Relaxed structures: P31c Si3N4(10-10) on R3m BaTiO3(11-20)

1 cell of Si3N4(10-10) on 2 of BaTiO3(11-20), with [0001] along [1-102]; the film is strained by +3.4% and +0.9% in the plane and −1.3% along its normal. The learned potential PET-MAD placed the film on the substrate, for up to three pairs of terminations. DFT then relaxed up to 6 Å on each side of the interface, with the rest of the substrate held and the rest of the film rigid, and the same atoms of each slab alone.

The strained slab of P31c Si3N4(10-10) alone (48 N and 36 Si atoms), relaxed in r2SCAN+rVV10:
84
Lattice="0.0153 5.6645 0 -8.0031 0 0 0 0 33.6" pbc="T T F"
N -7.678 1.395 6.717
N -4.845 1.829 6.934
N -2.143 3.083 7.338
Si -6.203 1.118 7.432
Si -0.733 2.209 7.62
Si -3.561 2.06 7.938
Si -2.549 4.485 8.587
N -3.382 0.407 8.826
N -6.274 0.197 8.931
N -3.728 3.34 9.115
N -0.564 1.818 9.285
N -0.987 4.601 9.44
Si -7.868 0.272 9.709
Si -4.802 0.268 9.972
Si -0.872 3.105 10.385
Si -3.939 3.112 10.76
N -5.04 1.771 10.941
N -4.57 4.682 11.224
N -2.292 2.865 11.341
N -7.464 0.456 11.391
N -7.554 3.287 11.487
Si -6.554 1.89 11.817
Si -7.599 4.758 12.434
Si -2.037 3.17 13.011
Si -4.583 4.801 12.968
N -1.186 4.707 13.216
N -3.731 0.53 13.54
N -6.248 1.963 13.527
N -3.724 3.363 13.505
N -6.241 4.801 13.523
N -1.19 1.873 13.83
Si -2.045 0.34 14.039
Si -4.589 1.969 14.08
Si -7.614 1.961 14.625
Si -6.567 4.799 15.226
N -7.571 0.512 15.602
N -7.481 3.364 15.624
N -2.274 0.001 15.725
N -4.528 1.842 15.814
N -5.056 4.693 16.119
Si -3.88 0.305 16.36
Si -0.883 0.302 16.736
Si -4.876 3.135 16.931
Si -7.874 3.136 17.308
N -1.063 1.861 17.55
N -6.266 2.833 17.944
N -0.515 4.676 17.853
N -3.486 0.529 18.045
N -3.563 3.342 18.069
Si -2.573 1.965 18.443
Si -3.606 4.792 19.045
Si -6.038 3.17 19.63
Si -0.581 4.801 19.587
N -5.187 4.707 19.835
N -2.247 1.963 20.146
N -7.726 3.363 20.124
N -2.24 4.801 20.142
N -7.733 0.53 20.159
N -5.191 1.873 20.45
Si -6.047 0.34 20.658
Si -0.587 1.969 20.699
Si -3.613 1.961 21.244
Si -2.566 4.793 21.832
N -3.574 0.501 22.212
N -6.287 0.025 22.345
N -3.457 3.345 22.251
N -0.539 1.861 22.442
N -1.062 4.695 22.717
Si -7.915 0.298 22.963
Si -4.87 0.252 23.344
Si -0.869 3.175 23.582
Si -3.816 3.142 23.938
N -5.015 1.841 24.173
N -4.492 4.658 24.449
N -7.522 0.586 24.624
Si -6.622 2.003 24.645
N -2.238 2.904 24.619
N -7.456 3.431 24.606
Si -7.543 4.896 25.809
Si -2.205 3.733 26.172
Si -4.785 4.562 26.199
N -1.017 4.747 26.506
N -6.198 5.078 26.745
N -3.676 3.598 26.88

The interface (14 Ba, 48 N, 42 O, 36 Si and 14 Ti atoms), relaxed in r2SCAN+rVV10:
154
Lattice="0.0153 5.6645 0 -8.0031 0 0 0 0 53.76" pbc="T T F"
O -6.028 4.232 6.956
O -2.026 4.232 6.956
Ba -4.006 5.642 7.989
Ba -0.004 5.642 7.989
O -4.043 2.667 8.132
O -0.041 2.667 8.132
Ti -5.999 3.031 8.212
Ti -1.997 3.031 8.212
O -6.046 1.244 9.472
O -2.044 1.244 9.472
O -6.033 4.158 9.623
O -2.031 4.158 9.623
Ti -5.945 0.079 10.93
Ti -1.943 0.079 10.93
O -4.062 5.612 10.934
O -0.061 5.612 10.934
Ba -3.997 2.823 10.986
Ba 0.005 2.823 10.986
O -6.042 1.338 12.351
O -2.04 1.338 12.351
O -6.034 4.17 12.386
O -2.033 4.17 12.386
O -4.062 2.771 13.782
O -0.06 2.771 13.782
Ti -5.956 2.886 13.782
Ti -1.955 2.886 13.782
Ba -3.989 5.661 13.782
Ba 0.013 5.661 13.782
O -6.042 1.338 15.213
O -2.04 1.338 15.213
O -6.034 4.17 15.178
O -2.033 4.17 15.178
Ti -5.964 0.054 16.609
Ti -1.962 0.054 16.609
Ba -3.997 2.829 16.609
Ba 0.005 2.829 16.609
O -4.054 5.604 16.609
O -0.053 5.604 16.609
O -6.042 1.338 18.005
O -2.04 1.338 18.005
O -6.034 4.17 18.04
O -2.033 4.17 18.04
O -4.062 2.771 19.436
O -0.06 2.771 19.436
Ti -5.956 2.886 19.436
Ti -1.955 2.886 19.436
Ba -3.989 5.661 19.436
Ba 0.013 5.661 19.436
O -6.038 4.152 20.799
O -2.022 4.167 20.831
O -6.042 1.335 20.919
O -2.043 1.346 20.898
Ba -7.994 2.8 22.212
Ba -4.038 2.806 22.234
O -4.025 5.577 22.194
Ti -5.877 0.057 22.342
Ti -1.982 0.056 22.258
O -0.103 5.614 22.317
O -6.059 4.11 23.553
O -2.04 4.143 23.644
O -2.066 1.306 23.745
O -5.928 1.206 23.782
Ti -2.134 2.875 24.867
O -7.961 2.584 24.965
Ti -6.084 2.988 24.979
Ba -0.006 5.633 25.102
O -3.95 2.702 25.206
O -6.15 4.152 26.27
O -1.711 3.995 26.392
Ba -4.276 0.042 26.534
Si -1.36 4.12 27.956
N -0.969 0.14 28.346
N -6.143 0.958 28.438
N -0.47 2.884 28.692
N -2.941 4.341 28.74
Si -7.725 1.269 28.832
N -3.523 1.49 29.055
Si -2.424 0.228 29.35
Si -5.175 1.292 29.793
Si -3.376 3.059 29.808
Si -0.45 3.036 30.442
N -4.99 2.964 30.454
N -7.711 1.49 30.63
N -2.048 0.153 31.012
N -2.085 3.05 30.981
N -7.537 4.394 30.954
N -4.907 0.04 31.057
Si -5.825 4.209 31.358
Si -0.388 0.171 31.488
Si -3.433 0.165 32.033
Si -2.406 3.022 32.652
N -3.32 1.581 33.027
N -3.367 4.408 33.038
N -6.061 3.933 33.082
N -0.299 0.094 33.212
N -0.869 2.921 33.516
Si -7.681 4.198 33.757
Si -4.683 4.195 34.133
Si -0.689 1.363 34.328
Si -3.687 1.365 34.705
N -4.879 0.089 34.947
N -2.079 1.062 35.341
N -4.331 2.904 35.25
N -7.287 4.422 35.442
N -7.379 1.57 35.466
Si -6.389 0.193 35.84
Si -7.422 3.02 36.442
Si -1.851 1.398 37.027
Si -4.397 3.029 36.984
N -1 2.936 37.232
N -6.063 0.192 37.543
N -3.539 1.591 37.521
N -6.056 3.029 37.539
N -3.53 4.423 37.556
N -1.004 0.101 37.846
Si -4.403 0.197 38.096
Si -1.844 4.232 38.055
Si -7.429 0.19 38.641
Si -6.381 3.028 39.242
N -7.295 1.593 39.64
N -7.37 4.405 39.617
N -2.072 3.893 39.74
N -4.343 0.07 39.83
N -4.871 2.921 40.136
Si -3.679 4.198 40.376
Si -0.682 4.195 40.752
Si -4.691 1.363 40.947
Si -7.689 1.365 41.324
N -0.878 0.089 41.566
N -0.329 2.904 41.869
N -6.081 1.062 41.96
N -3.373 1.575 42.029
N -3.308 4.411 42.053
Si -2.419 0.191 42.417
Si -3.428 2.99 43.038
Si -0.422 2.974 43.58
Si -5.826 1.367 43.695
N -4.901 2.868 43.982
N -2.095 0.216 44.093
N -7.555 1.542 44.1
N -2.071 2.966 44.095
N -7.731 4.298 44.394
Si -0.448 0.156 44.546
N -4.998 0.132 44.608
Si -3.398 0.216 45.26
Si -5.135 4.089 45.293
Si -2.48 3.088 45.763
N -3.519 4.349 46.005
Si -7.644 4.059 46.192
N -0.388 0.03 46.371
N -2.882 1.464 46.369
N -6.127 3.674 46.545
N -0.945 3 46.678
Si -1.248 1.352 46.808

The strained slab of P31c Si3N4(10-10) alone (48 N and 36 Si atoms), relaxed in r2SCAN+rVV10:
84
Lattice="0.0153 5.6645 0 -8.0031 0 0 0 0 32" pbc="T T F"
Si -1.223 4.191 6.704
N -0.932 0.17 6.853
N -6.124 0.856 6.972
N -0.37 2.872 7.15
N -2.857 4.308 7.159
Si -7.645 1.244 7.337
N -3.512 1.525 7.522
Si -2.47 0.261 7.762
Si -5.132 1.268 8.227
Si -3.378 3.061 8.263
N -4.984 2.975 8.907
Si -0.44 3.01 8.973
N -7.738 1.479 9.13
N -2.07 0.138 9.437
N -2.085 3.055 9.445
N -7.543 4.387 9.425
N -4.892 0.04 9.525
Si -5.812 4.216 9.812
Si -0.421 0.151 9.954
Si -3.431 0.159 10.489
Si -2.41 3.019 11.119
N -3.312 1.574 11.487
N -6.06 3.936 11.539
N -3.361 4.406 11.504
N -0.321 0.081 11.673
N -0.868 2.916 11.976
Si -7.679 4.193 12.216
Si -4.682 4.19 12.593
Si -0.688 1.358 12.787
Si -3.686 1.36 13.164
N -4.878 0.084 13.406
N -4.33 2.899 13.71
N -2.078 1.057 13.8
N -7.378 1.565 13.925
N -7.286 4.417 13.901
Si -6.388 0.188 14.299
Si -7.421 3.015 14.901
Si -4.396 3.024 15.443
Si -1.85 1.393 15.486
N -0.999 2.931 15.691
N -6.062 0.187 16.003
N -3.538 1.586 15.98
N -6.055 3.024 15.999
N -3.53 4.418 16.015
N -1.003 0.096 16.306
Si -1.843 4.228 16.515
Si -4.402 0.192 16.555
Si -7.428 0.184 17.101
Si -6.38 3.023 17.701
N -7.294 1.588 18.099
N -7.369 4.4 18.077
N -2.071 3.889 18.2
N -4.342 0.065 18.289
N -4.87 2.916 18.595
Si -3.678 4.193 18.835
Si -0.681 4.19 19.212
Si -4.689 1.358 19.407
Si -7.688 1.36 19.783
N -0.877 0.084 20.025
N -0.328 2.899 20.329
N -6.08 1.057 20.419
N -3.372 1.57 20.489
N -3.307 4.406 20.512
Si -2.418 0.186 20.877
Si -3.427 2.985 21.498
Si -0.421 2.969 22.039
Si -5.825 1.362 22.155
N -4.9 2.863 22.442
N -2.094 0.211 22.553
N -7.554 1.537 22.56
N -2.07 2.961 22.555
N -7.729 4.293 22.854
Si -0.447 0.151 23.005
N -4.997 0.127 23.067
Si -3.397 0.211 23.719
Si -5.134 4.084 23.752
Si -2.479 3.083 24.223
N -3.518 4.344 24.464
Si -7.643 4.053 24.652
N -0.387 0.025 24.831
N -2.881 1.46 24.829
N -6.126 3.669 25.004
N -0.944 2.995 25.138
Si -1.247 1.347 25.267
